Relaxed structures: MgCrPBr

In MgCrPBr, a fraction x of the Br atoms was replaced by Cl. Every composition used one cell of 16 atoms with 4 of these sites, and the atoms and the lattice relaxed.

Mg2Cr2P2BrCl (Cmm2), spin-polarized, relaxed in PBEsol (VASP):
{"group": "Cmm2", "cell": {"a": 7.515, "b": 8.789, "c": 5.635}, "sites": [["Br", "2b", 0, 0.5, 0.8477], ["Cl", "2a", 0, 0, 0.8275], ["Cr", "4e", 0, 0.2385, 0.0833], ["Mg", "4d", 0.2462, 0, 0.5181], ["P", "4c", 0.25, 0.25, 0.3248]]}

MgCrPCl (Pmm2), spin-polarized, relaxed in PBEsol (VASP):
{"group": "Pmm2", "cell": {"a": 3.749, "b": 4.441, "c": 5.306}, "sites": [["Cl", "1c", 0.5, 0, 0.8415], ["Cr", "1d", 0.5, 0.5, 0.069], ["Mg", "1a", 0, 0, 0.5252], ["P", "1b", 0, 0.5, 0.328]]}
